Relaxed point defects in AgCd2AlS4 (I-42m)

Each is one defect in a periodic cell, named by the atoms that it adds and removes. Nearby atoms may have rearranged, and its site needn't be the most stable one. Unless it was free, the lattice is the bulk crystal's, which may come from another functional.

Na in place of one Cd atom (Ag6Al6Cd11NaS24, charge -1), relaxed in r2SCAN:
48
Lattice="2.909 -8.7271 -5.4983 2.909 8.7271 -5.4983 8.7271 -2.909 5.4983" pbc="T T T"
Cd 5.823 -2.891 -8.265
S 7.191 -4.503 -6.842
S 4.502 -1.322 -6.771
S 10.274 -1.297 -6.818
S 7.16 1.309 -6.694
S 4.449 4.541 -6.7
Al 5.847 -5.765 -5.533
Ag 8.724 -2.897 -5.53
Al 5.866 -0.029 -5.497
Al 11.614 -0.044 -5.5
Ag 2.922 2.905 -5.504
Ag 8.728 2.896 -5.495
Al 5.768 5.844 -5.487
S 7.144 -7.125 -4.265
S 4.545 -4.466 -4.304
S 12.913 -1.364 -4.29
S 10.291 -4.506 -4.232
S 7.142 -1.361 -4.187
S 4.506 1.279 -4.238
S 10.331 1.316 -4.219
S 7.138 4.53 -4.243
S 4.488 7.202 -4.22
Na 2.897 -5.802 -2.756
Cd 8.712 -5.833 -2.752
Cd 11.655 -2.9 -2.779
Cd 2.92 -0.022 -2.755
Cd 8.753 -0.02 -2.759
Cd 5.851 2.883 -2.814
Cd 5.77 -8.642 -2.738
Cd 5.791 -2.966 -2.748
Cd 11.649 2.893 -2.709
Cd 8.707 5.834 -2.747
S 10.02 -7.421 -1.269
S 7.412 -4.242 -1.253
S 4.23 -1.598 -1.259
S 10.061 -1.607 -1.254
S 1.623 1.601 -1.296
S 7.416 1.575 -1.286
S 10.021 4.233 -1.282
Ag 11.632 -11.604 -0.024
Ag 11.635 -5.842 -0.012
Al 8.733 -2.919 0.011
Ag 5.817 -0.005 -0.023
Al 8.712 2.914 -0.005
S 10.044 -4.247 1.274
S 7.413 -1.589 1.272
S 10.027 1.597 1.273
Cd 8.724 0.002 2.767

Na in place of one Cd atom (Ag6Al6Cd11NaS24, charge +1), relaxed in r2SCAN:
48
Lattice="2.909 -8.7271 -5.4983 2.909 8.7271 -5.4983 8.7271 -2.909 5.4983" pbc="T T T"
Cd 5.828 -2.821 -8.173
S 10.161 -1.25 -6.909
S 7.209 -4.442 -6.847
S 4.53 -1.116 -6.835
S 6.532 2.095 -6.431
S 5.052 3.634 -6.384
Al 5.851 -5.673 -5.563
Ag 8.699 -2.862 -5.532
Al 5.603 0.213 -5.363
Al 6.054 5.471 -5.371
Ag 2.824 2.806 -5.224
S 12.762 -1.477 -4.487
S 4.496 6.863 -4.464
S 4.633 -4.262 -4.39
S 7.145 -1.117 -4.383
S 10.17 1.202 -4.367
S 7.18 -6.998 -4.287
S 10.285 -4.485 -4.29
S 4.294 1.203 -3.873
S 7.363 4.454 -3.897
Cd 6.196 -9.078 -3.467
Na 2.845 -5.765 -3.383
Cd 5.943 -2.802 -2.873
Cd 11.556 -2.861 -2.811
Cd 8.774 -5.772 -2.726
Cd 8.683 -0.026 -2.704
Cd 5.846 2.815 -2.673
Cd 8.897 5.891 -2.466
Cd 2.747 -0.213 -2.442
S 10.052 -7.374 -1.265
S 7.436 -4.15 -1.302
S 4.269 -1.804 -1.189
S 10.069 -1.544 -1.243
S 7.406 1.5 -1.175
S 1.575 1.638 -1.182
S 10.163 4.108 -1.196
Al 8.667 -8.751 -0.147
Ag 11.698 -5.701 -0.123
Ag 5.896 -5.677 0.047
Al 8.752 -2.861 0.009
Ag 0.049 -0.003 0.004
Al 8.72 2.861 0.041
Ag 5.762 -0.081 0.081
S 10.047 -4.255 1.262
S 7.428 -1.594 1.335
S 10.079 1.63 1.348
Cd 8.246 -5.615 2.272
Cd 8.755 0.023 2.777

Na in place of one Cd atom (Ag6Al6Cd11NaS24, atomic moments summing to 0.8 μB), relaxed in r2SCAN:
48
Lattice="2.909 -8.7271 -5.4983 2.909 8.7271 -5.4983 8.7271 -2.909 5.4983" pbc="T T T"
Cd 5.825 -2.893 -8.26
S 7.194 -4.5 -6.841
S 4.509 -1.317 -6.757
S 10.272 -1.309 -6.826
S 7.171 1.296 -6.671
S 4.447 4.537 -6.711
Al 5.848 -5.763 -5.542
Ag 2.915 -2.914 -5.51
Ag 8.725 -2.901 -5.529
Al 5.865 -0.032 -5.463
Al 11.613 -0.05 -5.521
Ag 2.926 2.911 -5.506
Ag 8.729 2.886 -5.497
Al 5.764 5.842 -5.5
S 7.138 -7.118 -4.262
S 4.54 -4.449 -4.324
S 12.91 -1.371 -4.302
S 7.139 4.518 -4.269
S 10.287 -4.505 -4.228
S 7.153 -1.37 -4.179
S 4.498 1.287 -4.233
S 10.323 1.309 -4.239
S 4.482 7.201 -4.233
Na 2.909 -5.813 -2.758
Cd 11.647 -2.906 -2.778
Cd 5.852 2.885 -2.815
Cd 5.775 -8.654 -2.75
Cd 8.714 -5.834 -2.741
Cd 5.791 -2.96 -2.745
Cd 2.917 -0.015 -2.74
Cd 8.748 -0.018 -2.743
Cd 11.649 2.896 -2.726
S 10.035 -7.416 -1.258
S 4.231 -1.592 -1.252
S 10.068 -1.601 -1.252
S 1.604 1.597 -1.277
S 7.414 1.582 -1.278
S 10.023 4.236 -1.272
S 7.406 -4.246 -1.238
Al 8.734 -2.908 0.009
Ag 5.813 0.005 -0.02
Al 8.712 2.912 0.008
S 10.05 -4.241 1.265
S 7.407 -1.583 1.263
S 10.038 1.594 1.273
Cd 5.799 -2.9 2.741
Cd 8.724 0.004 2.757
Ag 8.708 -2.886 5.472
